Relaxed structures from a DFT study of the reaction MoF6 → MoF5* + F* (dissociative adsorption) on bare TiN(100)

They can include metastable forms and reference structures, such as a clean host or a free molecule. Learned potentials proposed many of the starting structures, and made any amorphous part.

A slab (F6MoN52Ti52, net moment 1.5 μB), relaxed in r2SCAN+rVV10 with the first 52 atoms held:
111
Lattice="10.77 0 0 0 10.77 0 0 0 22.5" pbc="T T F"
N 0 0 6
Ti 2.071 0.414 6
N 4.142 0.828 6
Ti 6.213 1.243 6
N 8.285 1.657 6
Ti 10.356 2.071 6
N 1.657 2.485 6
Ti 3.728 2.9 6
N 5.799 3.314 6
Ti 7.87 3.728 6
N 9.941 4.142 6
Ti 1.243 4.557 6
N 3.314 4.971 6
Ti 5.385 5.385 6
N 7.456 5.799 6
Ti 9.527 6.213 6
N 0.828 6.628 6
Ti 2.9 7.042 6
N 4.971 7.456 6
Ti 7.042 7.87 6
N 9.113 8.285 6
Ti 0.414 8.699 6
N 2.485 9.113 6
Ti 4.557 9.527 6
N 6.628 9.941 6
Ti 8.699 10.356 6
Ti 0 0 8.112
N 2.071 0.414 8.112
Ti 4.142 0.828 8.112
N 6.213 1.243 8.112
Ti 8.285 1.657 8.112
N 10.356 2.071 8.112
Ti 1.657 2.485 8.112
N 3.728 2.9 8.112
Ti 5.799 3.314 8.112
N 7.87 3.728 8.112
Ti 9.941 4.142 8.112
N 1.243 4.557 8.112
Ti 3.314 4.971 8.112
N 5.385 5.385 8.112
Ti 7.456 5.799 8.112
N 9.527 6.213 8.112
Ti 0.828 6.628 8.112
N 2.9 7.042 8.112
Ti 4.971 7.456 8.112
N 7.042 7.87 8.112
Ti 9.113 8.285 8.112
N 0.414 8.699 8.112
Ti 2.485 9.113 8.112
N 4.557 9.527 8.112
Ti 6.628 9.941 8.112
N 8.699 10.356 8.112
Ti 2.077 0.434 10.229
Ti 6.203 1.24 10.222
Ti 3.718 2.867 10.217
N 5.8 3.313 10.242
Ti 7.895 3.71 10.222
Ti 1.232 4.532 10.222
N 3.312 4.963 10.242
Ti 5.387 5.381 10.223
N 7.457 5.794 10.238
Ti 9.53 6.196 10.221
N 0.83 6.629 10.24
Ti 2.904 7.042 10.223
N 4.97 7.462 10.238
Ti 7.037 7.874 10.224
N 9.111 8.287 10.24
Ti 0.41 8.723 10.222
N 2.483 9.117 10.24
Ti 4.547 9.557 10.215
N 6.63 9.943 10.239
Ti 8.706 10.384 10.219
N 0.004 0.001 10.264
N 4.142 0.828 10.264
N 8.278 1.656 10.261
Ti 10.358 2.066 10.333
N 1.658 2.485 10.26
N 9.944 4.142 10.259
Ti 5.785 3.318 12.231
Ti 3.316 4.993 12.23
Ti 7.442 5.803 12.232
Ti 0.838 6.641 12.229
Ti 4.975 7.446 12.231
Ti 9.104 8.272 12.23
Ti 2.5 9.111 12.233
Ti 6.622 9.932 12.231
N 2.087 0.401 12.313
N 6.206 1.24 12.325
N 3.741 2.911 12.339
N 7.851 3.741 12.33
N 1.256 4.579 12.328
N 4.56 9.513 12.34
N 8.688 10.336 12.33
Ti 8.236 1.653 12.378
N 10.356 2.071 12.356
Ti 1.724 2.491 12.374
Ti 9.931 4.212 12.374
N 5.384 5.388 12.381
N 9.522 6.23 12.362
N 2.904 7.043 12.381
N 7.037 7.87 12.38
N 0.419 8.683 12.362
Ti 10.766 10.701 12.381
Ti 4.158 0.816 12.57
F 10.752 0.05 14.392
F 4.181 0.794 14.353
F 8.324 1.662 14.392
F 1.577 2.495 14.382
F 9.944 4.086 14.391
Mo 10.342 2.068 14.468
F 10.341 2.067 16.353

A slab (F6MoN52Ti52), relaxed in r2SCAN+rVV10 with the first 52 atoms held:
111
Lattice="10.77 0 0 0 10.77 0 0 0 22.5" pbc="T T F"
N 0 0 6
Ti 2.071 0.414 6
N 4.142 0.828 6
Ti 6.213 1.243 6
N 8.285 1.657 6
Ti 10.356 2.071 6
N 1.657 2.485 6
Ti 3.728 2.9 6
N 5.799 3.314 6
Ti 7.87 3.728 6
N 9.941 4.142 6
Ti 1.243 4.557 6
N 3.314 4.971 6
Ti 5.385 5.385 6
N 7.456 5.799 6
Ti 9.527 6.213 6
N 0.828 6.628 6
Ti 2.9 7.042 6
N 4.971 7.456 6
Ti 7.042 7.87 6
N 9.113 8.285 6
Ti 0.414 8.699 6
N 2.485 9.113 6
Ti 4.557 9.527 6
N 6.628 9.941 6
Ti 8.699 10.356 6
Ti 0 0 8.112
N 2.071 0.414 8.112
Ti 4.142 0.828 8.112
N 6.213 1.243 8.112
Ti 8.285 1.657 8.112
N 10.356 2.071 8.112
Ti 1.657 2.485 8.112
N 3.728 2.9 8.112
Ti 5.799 3.314 8.112
N 7.87 3.728 8.112
Ti 9.941 4.142 8.112
N 1.243 4.557 8.112
Ti 3.314 4.971 8.112
N 5.385 5.385 8.112
Ti 7.456 5.799 8.112
N 9.527 6.213 8.112
Ti 0.828 6.628 8.112
N 2.9 7.042 8.112
Ti 4.971 7.456 8.112
N 7.042 7.87 8.112
Ti 9.113 8.285 8.112
N 0.414 8.699 8.112
Ti 2.485 9.113 8.112
N 4.557 9.527 8.112
Ti 6.628 9.941 8.112
N 8.699 10.356 8.112
N 10.768 0.003 10.244
Ti 2.063 0.413 10.22
N 4.143 0.829 10.238
Ti 6.225 1.269 10.213
Ti 10.328 2.089 10.229
N 1.656 2.484 10.244
Ti 3.743 2.904 10.22
Ti 1.222 4.548 10.224
N 3.315 4.97 10.245
Ti 5.415 5.37 10.224
Ti 9.511 6.188 10.21
N 0.827 6.625 10.238
Ti 2.907 7.043 10.224
N 4.975 7.452 10.238
Ti 7.043 7.857 10.221
N 9.113 8.288 10.242
Ti 0.418 8.693 10.221
N 2.485 9.113 10.236
Ti 4.554 9.528 10.223
N 6.627 9.943 10.238
Ti 8.698 10.383 10.221
N 8.28 1.654 10.268
N 5.805 3.316 10.275
Ti 7.897 3.71 10.348
N 9.944 4.145 10.269
N 7.459 5.793 10.274
Ti 4.137 0.812 12.229
Ti 1.672 2.482 12.238
Ti 3.311 4.981 12.237
Ti 0.841 6.642 12.228
Ti 4.956 7.457 12.235
Ti 9.126 8.295 12.23
Ti 2.484 9.113 12.236
Ti 6.619 9.918 12.226
Ti 0.007 10.766 12.239
N 6.178 1.219 12.276
N 10.391 2.049 12.31
N 5.368 5.397 12.333
N 9.535 6.253 12.275
N 2.069 0.41 12.373
Ti 8.274 1.611 12.436
N 3.725 2.897 12.385
Ti 5.722 3.303 12.385
N 7.905 3.705 12.377
Ti 9.983 4.158 12.436
N 1.274 4.565 12.352
Ti 7.445 5.879 12.384
N 2.9 7.045 12.382
N 7.041 7.875 12.383
N 0.416 8.698 12.382
N 4.551 9.529 12.381
N 8.706 10.328 12.351
F 6.139 3.358 14.327
F 7.55 5.47 14.325
F 7.757 1.482 14.368
Mo 8.235 3.484 14.448
F 9.903 4.691 14.365
F 9.741 2.478 15.031
F 7.902 3.711 16.303

A slab (F6MoN52Ti52), relaxed in r2SCAN+rVV10 with the first 52 atoms held:
111
Lattice="10.77 0 0 0 10.77 0 0 0 22.5" pbc="T T F"
N 0 0 6
Ti 2.071 0.414 6
N 4.142 0.828 6
Ti 6.213 1.243 6
N 8.285 1.657 6
Ti 10.356 2.071 6
N 1.657 2.485 6
Ti 3.728 2.9 6
N 5.799 3.314 6
Ti 7.87 3.728 6
N 9.941 4.142 6
Ti 1.243 4.557 6
N 3.314 4.971 6
Ti 5.385 5.385 6
N 7.456 5.799 6
Ti 9.527 6.213 6
N 0.828 6.628 6
Ti 2.9 7.042 6
N 4.971 7.456 6
Ti 7.042 7.87 6
N 9.113 8.285 6
Ti 0.414 8.699 6
N 2.485 9.113 6
Ti 4.557 9.527 6
N 6.628 9.941 6
Ti 8.699 10.356 6
Ti 0 0 8.112
N 2.071 0.414 8.112
Ti 4.142 0.828 8.112
N 6.213 1.243 8.112
Ti 8.285 1.657 8.112
N 10.356 2.071 8.112
Ti 1.657 2.485 8.112
N 3.728 2.9 8.112
Ti 5.799 3.314 8.112
N 7.87 3.728 8.112
Ti 9.941 4.142 8.112
N 1.243 4.557 8.112
Ti 3.314 4.971 8.112
N 5.385 5.385 8.112
Ti 7.456 5.799 8.112
N 9.527 6.213 8.112
Ti 0.828 6.628 8.112
N 2.9 7.042 8.112
Ti 4.971 7.456 8.112
N 7.042 7.87 8.112
Ti 9.113 8.285 8.112
N 0.414 8.699 8.112
Ti 2.485 9.113 8.112
N 4.557 9.527 8.112
Ti 6.628 9.941 8.112
N 8.699 10.356 8.112
Ti 2.07 0.427 10.221
N 4.139 0.833 10.238
Ti 6.206 1.242 10.224
N 8.286 1.659 10.237
Ti 10.373 2.097 10.21
Ti 3.699 2.915 10.224
N 5.799 3.315 10.245
Ti 7.891 3.737 10.224
Ti 5.37 5.381 10.22
N 7.458 5.801 10.244
Ti 9.555 6.195 10.228
Ti 2.888 7.016 10.214
N 4.97 7.455 10.239
Ti 7.05 7.871 10.221
N 9.115 8.281 10.244
Ti 0.415 8.672 10.221
N 2.486 9.111 10.238
Ti 4.559 9.527 10.223
N 6.628 9.942 10.236
Ti 8.695 10.362 10.221
N 0 10.767 10.242
N 1.654 2.491 10.273
N 9.939 4.139 10.269
Ti 1.217 4.575 10.344
N 3.308 4.969 10.275
N 0.833 6.631 10.268
Ti 4.157 0.827 12.235
Ti 8.271 1.643 12.228
Ti 5.801 3.304 12.237
Ti 7.442 5.802 12.238
Ti 4.976 7.473 12.23
Ti 9.106 8.289 12.239
Ti 2.493 9.136 12.226
Ti 6.629 9.942 12.236
Ti 10.757 10.76 12.23
N 10.348 2.032 12.275
N 3.744 2.887 12.334
N 9.492 6.235 12.309
N 2.935 7.065 12.276
N 2.072 0.41 12.383
N 6.213 1.24 12.382
Ti 1.671 2.407 12.383
N 7.839 3.719 12.353
Ti 9.904 4.125 12.441
N 1.21 4.579 12.375
Ti 3.39 4.983 12.385
N 5.388 5.388 12.385
Ti 0.837 6.671 12.438
N 7.044 7.874 12.373
N 0.408 8.727 12.351
N 4.562 9.526 12.381
N 8.698 10.356 12.381
F 1.563 2.814 14.326
F 2.974 4.928 14.326
F 9.979 3.588 14.368
Mo 0.876 4.798 14.449
F 1.354 6.801 14.368
F 10.139 5.804 15.03
F 1.201 4.573 16.305

A slab (F6MoN52Ti52), relaxed in r2SCAN+rVV10 with the first 52 atoms held:
111
Lattice="10.77 0 0 0 10.77 0 0 0 22.5" pbc="T T F"
N 0 0 6
Ti 2.071 0.414 6
N 4.142 0.828 6
Ti 6.213 1.243 6
N 8.285 1.657 6
Ti 10.356 2.071 6
N 1.657 2.485 6
Ti 3.728 2.9 6
N 5.799 3.314 6
Ti 7.87 3.728 6
N 9.941 4.142 6
Ti 1.243 4.557 6
N 3.314 4.971 6
Ti 5.385 5.385 6
N 7.456 5.799 6
Ti 9.527 6.213 6
N 0.828 6.628 6
Ti 2.9 7.042 6
N 4.971 7.456 6
Ti 7.042 7.87 6
N 9.113 8.285 6
Ti 0.414 8.699 6
N 2.485 9.113 6
Ti 4.557 9.527 6
N 6.628 9.941 6
Ti 8.699 10.356 6
Ti 0 0 8.112
N 2.071 0.414 8.112
Ti 4.142 0.828 8.112
N 6.213 1.243 8.112
Ti 8.285 1.657 8.112
N 10.356 2.071 8.112
Ti 1.657 2.485 8.112
N 3.728 2.9 8.112
Ti 5.799 3.314 8.112
N 7.87 3.728 8.112
Ti 9.941 4.142 8.112
N 1.243 4.557 8.112
Ti 3.314 4.971 8.112
N 5.385 5.385 8.112
Ti 7.456 5.799 8.112
N 9.527 6.213 8.112
Ti 0.828 6.628 8.112
N 2.9 7.042 8.112
Ti 4.971 7.456 8.112
N 7.042 7.87 8.112
Ti 9.113 8.285 8.112
N 0.414 8.699 8.112
Ti 2.485 9.113 8.112
N 4.557 9.527 8.112
Ti 6.628 9.941 8.112
N 8.699 10.356 8.112
Ti 2.043 0.423 10.224
N 4.139 0.828 10.242
Ti 6.228 1.246 10.222
Ti 3.705 2.897 10.218
N 5.8 3.315 10.242
Ti 7.911 3.716 10.212
Ti 1.211 4.531 10.214
N 3.311 4.969 10.24
Ti 5.397 5.388 10.221
N 7.46 5.798 10.24
Ti 9.534 6.184 10.23
N 0.829 6.626 10.24
Ti 2.899 7.038 10.224
N 4.972 7.456 10.237
Ti 7.043 7.877 10.226
Ti 0.41 8.709 10.228
N 2.482 9.115 10.24
Ti 4.553 9.525 10.226
N 6.632 9.945 10.24
Ti 8.717 10.381 10.223
N 10.767 0.006 10.279
N 8.282 1.655 10.258
Ti 10.351 2.1 10.324
N 1.659 2.481 10.257
N 9.942 4.143 10.291
N 9.115 8.282 10.251
Ti 4.145 0.824 12.231
Ti 5.784 3.315 12.226
Ti 3.328 4.979 12.227
Ti 7.451 5.807 12.233
Ti 0.829 6.641 12.233
Ti 4.973 7.452 12.236
Ti 9.1 8.283 12.243
Ti 2.501 9.105 12.235
Ti 6.622 9.935 12.234
N 2.091 0.394 12.318
N 10.354 2.082 12.336
N 7.836 3.732 12.251
N 1.271 4.573 12.251
N 8.688 10.333 12.32
N 6.204 1.239 12.362
Ti 8.253 1.659 12.382
Ti 1.685 2.497 12.383
N 3.737 2.9 12.361
N 5.388 5.382 12.379
N 9.519 6.245 12.384
N 2.902 7.034 12.38
N 7.04 7.871 12.384
N 0.417 8.693 12.392
N 4.556 9.524 12.382
Ti 0.015 10.695 12.386
Ti 9.941 4.165 12.683
F 10.695 0.381 14.337
F 8.466 1.507 14.393
F 1.553 2.275 14.393
Mo 10.286 2.438 14.442
F 8.867 3.893 14.528
F 0.268 4.323 14.532
F 10.272 2.501 16.337

A slab (F6MoN52Ti52), relaxed in r2SCAN+rVV10 with the first 52 atoms held:
111
Lattice="10.77 0 0 0 10.77 0 0 0 22.5" pbc="T T F"
N 0 0 6
Ti 2.071 0.414 6
N 4.142 0.828 6
Ti 6.214 1.243 6
N 8.285 1.657 6
Ti 10.356 2.071 6
N 1.657 2.485 6
Ti 3.728 2.9 6
N 5.799 3.314 6
Ti 7.87 3.728 6
N 9.942 4.142 6
Ti 1.243 4.557 6
N 3.314 4.971 6
Ti 5.385 5.385 6
N 7.456 5.799 6
Ti 9.527 6.214 6
N 0.828 6.628 6
Ti 2.9 7.042 6
N 4.971 7.456 6
Ti 7.042 7.87 6
N 9.113 8.285 6
Ti 0.414 8.699 6
N 2.485 9.113 6
Ti 4.557 9.527 6
N 6.628 9.942 6
Ti 8.699 10.356 6
Ti 0 0 8.112
N 2.071 0.414 8.112
Ti 4.142 0.828 8.112
N 6.214 1.243 8.112
Ti 8.285 1.657 8.112
N 10.356 2.071 8.112
Ti 1.657 2.485 8.112
N 3.728 2.9 8.112
Ti 5.799 3.314 8.112
N 7.87 3.728 8.112
Ti 9.942 4.142 8.112
N 1.243 4.557 8.112
Ti 3.314 4.971 8.112
N 5.385 5.385 8.112
Ti 7.456 5.799 8.112
N 9.527 6.214 8.112
Ti 0.828 6.628 8.112
N 2.9 7.042 8.112
Ti 4.971 7.456 8.112
N 7.042 7.87 8.112
Ti 9.113 8.285 8.112
N 0.414 8.699 8.112
Ti 2.485 9.113 8.112
N 4.557 9.527 8.112
Ti 6.628 9.942 8.112
N 8.699 10.356 8.112
N 0 0 10.239
Ti 2.073 0.417 10.225
N 4.143 0.83 10.243
Ti 6.209 1.258 10.232
N 8.281 1.66 10.242
Ti 10.352 2.071 10.226
N 1.659 2.487 10.24
Ti 3.74 2.92 10.227
Ti 7.85 3.74 10.227
N 9.941 4.142 10.24
Ti 1.258 4.56 10.222
Ti 5.385 5.385 10.239
Ti 9.512 6.21 10.222
N 0.829 6.628 10.24
Ti 2.92 7.03 10.226
Ti 7.03 7.85 10.227
N 9.111 8.283 10.24
Ti 0.418 8.699 10.225
N 2.489 9.11 10.242
Ti 4.561 9.511 10.232
N 6.627 9.94 10.243
Ti 8.696 10.353 10.225
N 5.798 3.317 10.263
N 3.317 4.972 10.258
N 7.453 5.798 10.258
N 4.972 7.453 10.262
Ti 4.143 0.824 12.237
Ti 8.285 1.657 12.237
Ti 1.658 2.484 12.234
Ti 9.943 4.141 12.232
Ti 0.827 6.63 12.232
Ti 9.112 8.285 12.234
Ti 2.485 9.114 12.237
Ti 6.628 9.945 12.237
Ti -0.001 10.769 12.235
N 3.715 2.877 12.335
Ti 5.799 3.302 12.347
N 7.891 3.712 12.334
N 5.385 5.385 12.307
N 2.879 7.057 12.335
Ti 4.97 7.468 12.347
N 7.055 7.893 12.335
N 2.068 0.414 12.382
N 6.215 1.236 12.385
N 10.356 2.069 12.382
N 1.235 4.555 12.367
Ti 3.289 4.968 12.361
Ti 7.48 5.802 12.36
N 9.535 6.215 12.367
N 0.414 8.701 12.382
N 4.554 9.534 12.385
N 8.702 10.356 12.382
F 3.552 5.02 14.301
F 7.217 5.751 14.3
F 5.741 3.61 14.441
F 5.029 7.161 14.441
Mo 5.385 5.385 15.251
F 4.2 5.187 16.673
F 6.57 5.583 16.673

A slab (F6MoN52Ti52, net moment 2 μB), relaxed in r2SCAN+rVV10 with the first 52 atoms held:
111
Lattice="10.77 0 0 0 10.77 0 0 0 22.5" pbc="T T F"
N 0 0 6
Ti 2.071 0.414 6
N 4.142 0.828 6
Ti 6.214 1.243 6
N 8.285 1.657 6
Ti 10.356 2.071 6
N 1.657 2.485 6
Ti 3.728 2.9 6
N 5.799 3.314 6
Ti 7.87 3.728 6
N 9.942 4.142 6
Ti 1.243 4.557 6
N 3.314 4.971 6
Ti 5.385 5.385 6
N 7.456 5.799 6
Ti 9.527 6.214 6
N 0.828 6.628 6
Ti 2.9 7.042 6
N 4.971 7.456 6
Ti 7.042 7.87 6
N 9.113 8.285 6
Ti 0.414 8.699 6
N 2.485 9.113 6
Ti 4.557 9.527 6
N 6.628 9.942 6
Ti 8.699 10.356 6
Ti 0 0 8.112
N 2.071 0.414 8.112
Ti 4.142 0.828 8.112
N 6.214 1.243 8.112
Ti 8.285 1.657 8.112
N 10.356 2.071 8.112
Ti 1.657 2.485 8.112
N 3.728 2.9 8.112
Ti 5.799 3.314 8.112
N 7.87 3.728 8.112
Ti 9.942 4.142 8.112
N 1.243 4.557 8.112
Ti 3.314 4.971 8.112
N 5.385 5.385 8.112
Ti 7.456 5.799 8.112
N 9.527 6.214 8.112
Ti 0.828 6.628 8.112
N 2.9 7.042 8.112
Ti 4.971 7.456 8.112
N 7.042 7.87 8.112
Ti 9.113 8.285 8.112
N 0.414 8.699 8.112
Ti 2.485 9.113 8.112
N 4.557 9.527 8.112
Ti 6.628 9.942 8.112
N 8.699 10.356 8.112
N 0 0 10.24
Ti 2.074 0.418 10.227
N 4.144 0.831 10.244
Ti 6.21 1.256 10.233
N 8.281 1.66 10.243
Ti 10.351 2.071 10.228
N 1.659 2.488 10.241
Ti 3.74 2.919 10.227
Ti 7.85 3.739 10.227
N 9.94 4.142 10.241
Ti 1.256 4.56 10.22
Ti 5.385 5.385 10.23
Ti 9.514 6.21 10.22
N 0.83 6.628 10.241
Ti 2.92 7.031 10.227
Ti 7.03 7.851 10.227
N 9.111 8.283 10.241
Ti 0.419 8.699 10.228
N 2.489 9.11 10.243
Ti 4.561 9.514 10.233
N 6.627 9.94 10.244
Ti 8.696 10.353 10.227
N 5.798 3.316 10.265
N 3.316 4.972 10.258
N 7.454 5.798 10.258
N 4.972 7.454 10.265
Ti 0 0 12.237
Ti 4.144 0.827 12.239
Ti 8.283 1.656 12.239
Ti 1.658 2.486 12.236
Ti 9.94 4.142 12.233
Ti 0.83 6.629 12.233
Ti 9.112 8.283 12.236
Ti 2.487 9.114 12.239
Ti 6.626 9.943 12.239
N 3.718 2.881 12.337
N 7.887 3.714 12.337
N 5.385 5.385 12.266
N 2.883 7.056 12.337
N 7.052 7.889 12.337
N 2.069 0.415 12.384
N 6.215 1.238 12.385
N 10.355 2.07 12.383
Ti 5.798 3.313 12.35
N 1.235 4.555 12.364
Ti 3.297 4.969 12.368
Ti 7.472 5.801 12.368
N 9.535 6.215 12.364
Ti 4.972 7.457 12.35
N 0.415 8.7 12.383
N 4.555 9.532 12.385
N 8.701 10.355 12.384
F 3.563 5.022 14.289
F 7.207 5.748 14.29
F 5.737 3.629 14.48
F 5.033 7.142 14.48
Mo 5.385 5.386 15.34
F 4.122 5.106 16.693
F 6.645 5.674 16.693

A slab (F6MoN52Ti52), relaxed in r2SCAN+rVV10 with the first 52 atoms held:
111
Lattice="10.77 0 0 0 10.77 0 0 0 22.5" pbc="T T F"
N 0 0 6
Ti 2.071 0.414 6
N 4.142 0.828 6
Ti 6.213 1.243 6
N 8.285 1.657 6
Ti 10.356 2.071 6
N 1.657 2.485 6
Ti 3.728 2.9 6
N 5.799 3.314 6
Ti 7.87 3.728 6
N 9.941 4.142 6
Ti 1.243 4.557 6
N 3.314 4.971 6
Ti 5.385 5.385 6
N 7.456 5.799 6
Ti 9.527 6.213 6
N 0.828 6.628 6
Ti 2.9 7.042 6
N 4.971 7.456 6
Ti 7.042 7.87 6
N 9.113 8.285 6
Ti 0.414 8.699 6
N 2.485 9.113 6
Ti 4.557 9.527 6
N 6.628 9.941 6
Ti 8.699 10.356 6
Ti 0 0 8.112
N 2.071 0.414 8.112
Ti 4.142 0.828 8.112
N 6.213 1.243 8.112
Ti 8.285 1.657 8.112
N 10.356 2.071 8.112
Ti 1.657 2.485 8.112
N 3.728 2.9 8.112
Ti 5.799 3.314 8.112
N 7.87 3.728 8.112
Ti 9.941 4.142 8.112
N 1.243 4.557 8.112
Ti 3.314 4.971 8.112
N 5.385 5.385 8.112
Ti 7.456 5.799 8.112
N 9.527 6.213 8.112
Ti 0.828 6.628 8.112
N 2.9 7.042 8.112
Ti 4.971 7.456 8.112
N 7.042 7.87 8.112
Ti 9.113 8.285 8.112
N 0.414 8.699 8.112
Ti 2.485 9.113 8.112
N 4.557 9.527 8.112
Ti 6.628 9.941 8.112
N 8.699 10.356 8.112
N 0.007 0.002 10.24
Ti 2.102 0.429 10.215
Ti 6.179 1.243 10.21
N 8.277 1.657 10.242
Ti 10.357 2.07 10.226
N 1.661 2.49 10.242
Ti 3.748 2.896 10.231
Ti 7.844 3.738 10.22
N 9.942 4.142 10.245
Ti 1.268 4.565 10.226
Ti 9.51 6.212 10.219
N 0.832 6.632 10.244
Ti 2.931 7.033 10.21
Ti 7.018 7.846 10.217
N 9.107 8.285 10.242
Ti 0.42 8.702 10.229
N 2.485 9.113 10.243
Ti 4.553 9.536 10.238
N 6.626 9.937 10.244
Ti 8.693 10.353 10.228
N 4.141 0.828 10.263
N 5.8 3.308 10.263
N 3.312 4.967 10.26
Ti 5.371 5.394 10.326
N 7.459 5.799 10.256
N 4.969 7.461 10.261
Ti 8.316 1.645 12.23
Ti 1.65 2.484 12.233
Ti 9.937 4.132 12.233
Ti 0.818 6.629 12.23
Ti 9.125 8.304 12.233
Ti 2.48 9.129 12.231
Ti 6.619 9.952 12.232
Ti 10.761 10.769 12.233
N 2.063 0.415 12.347
N 6.218 1.236 12.343
N 3.714 2.887 12.313
N 7.891 3.715 12.334
N 1.223 4.557 12.347
N 5.406 5.351 12.28
N 2.871 7.06 12.31
N 7.052 7.895 12.32
N 4.548 9.552 12.317
N 10.357 2.072 12.385
Ti 5.815 3.233 12.38
Ti 3.321 5.003 12.43
Ti 7.479 5.821 12.394
N 9.535 6.217 12.354
N 0.415 8.701 12.383
N 8.699 10.353 12.384
Ti 4.968 7.425 12.463
Ti 4.119 0.817 12.591
Mo 5.295 5.541 14.327
F 4.111 0.807 14.371
F 5.752 3.525 14.351
F 3.304 5.066 14.43
F 7.329 5.856 14.391
F 4.901 7.546 14.454
F 5.306 5.548 16.216

A slab (F6MoN52Ti52, net moment 1.5 μB), relaxed in r2SCAN+rVV10 with the first 52 atoms held:
111
Lattice="10.77 0 0 0 10.77 0 0 0 22.5" pbc="T T F"
N 0 0 6
Ti 2.071 0.414 6
N 4.142 0.828 6
Ti 6.213 1.243 6
N 8.285 1.657 6
Ti 10.356 2.071 6
N 1.657 2.485 6
Ti 3.728 2.9 6
N 5.799 3.314 6
Ti 7.87 3.728 6
N 9.941 4.142 6
Ti 1.243 4.557 6
N 3.314 4.971 6
Ti 5.385 5.385 6
N 7.456 5.799 6
Ti 9.527 6.213 6
N 0.828 6.628 6
Ti 2.9 7.042 6
N 4.971 7.456 6
Ti 7.042 7.87 6
N 9.113 8.285 6
Ti 0.414 8.699 6
N 2.485 9.113 6
Ti 4.557 9.527 6
N 6.628 9.941 6
Ti 8.699 10.356 6
Ti 0 0 8.112
N 2.071 0.414 8.112
Ti 4.142 0.828 8.112
N 6.213 1.243 8.112
Ti 8.285 1.657 8.112
N 10.356 2.071 8.112
Ti 1.657 2.485 8.112
N 3.728 2.9 8.112
Ti 5.799 3.314 8.112
N 7.87 3.728 8.112
Ti 9.941 4.142 8.112
N 1.243 4.557 8.112
Ti 3.314 4.971 8.112
N 5.385 5.385 8.112
Ti 7.456 5.799 8.112
N 9.527 6.213 8.112
Ti 0.828 6.628 8.112
N 2.9 7.042 8.112
Ti 4.971 7.456 8.112
N 7.042 7.87 8.112
Ti 9.113 8.285 8.112
N 0.414 8.699 8.112
Ti 2.485 9.113 8.112
N 4.557 9.527 8.112
Ti 6.628 9.941 8.112
N 8.699 10.356 8.112
N 0.006 0.001 10.238
Ti 2.1 0.424 10.215
Ti 6.181 1.253 10.217
N 8.277 1.658 10.242
Ti 10.356 2.066 10.224
N 1.661 2.487 10.24
Ti 3.747 2.894 10.229
Ti 7.845 3.739 10.222
N 9.942 4.141 10.241
Ti 1.265 4.56 10.222
Ti 9.509 6.211 10.221
N 0.83 6.63 10.24
Ti 2.928 7.034 10.219
Ti 7.023 7.846 10.222
N 9.108 8.284 10.239
Ti 0.418 8.704 10.224
N 2.487 9.111 10.239
Ti 4.554 9.538 10.222
N 6.627 9.941 10.243
Ti 8.695 10.353 10.223
N 4.142 0.829 10.264
N 5.799 3.312 10.26
N 3.314 4.967 10.264
Ti 5.382 5.382 10.335
N 7.456 5.797 10.26
N 4.97 7.463 10.261
Ti 8.306 1.655 12.23
Ti 1.655 2.47 12.232
Ti 9.956 4.134 12.23
Ti 0.816 6.638 12.229
Ti 9.116 8.298 12.232
Ti 2.475 9.119 12.23
Ti 6.632 9.956 12.232
Ti 10.759 10.766 12.231
N 2.056 0.411 12.34
N 6.225 1.23 12.339
N 3.714 2.884 12.314
N 7.893 3.715 12.328
N 2.879 7.053 12.33
N 7.054 7.89 12.331
N 4.553 9.534 12.325
N 10.356 2.066 12.381
Ti 5.804 3.25 12.375
N 1.227 4.552 12.363
Ti 3.242 4.974 12.38
N 5.386 5.384 12.356
Ti 7.525 5.807 12.376
N 9.544 6.219 12.36
Ti 4.968 7.505 12.379
N 0.414 8.704 12.38
N 8.701 10.356 12.381
Ti 4.131 0.813 12.569
F 4.108 0.788 14.352
F 5.812 3.391 14.385
F 3.378 4.991 14.392
F 7.415 5.798 14.393
F 4.976 7.413 14.394
Mo 5.397 5.398 14.467
F 5.413 5.399 16.351
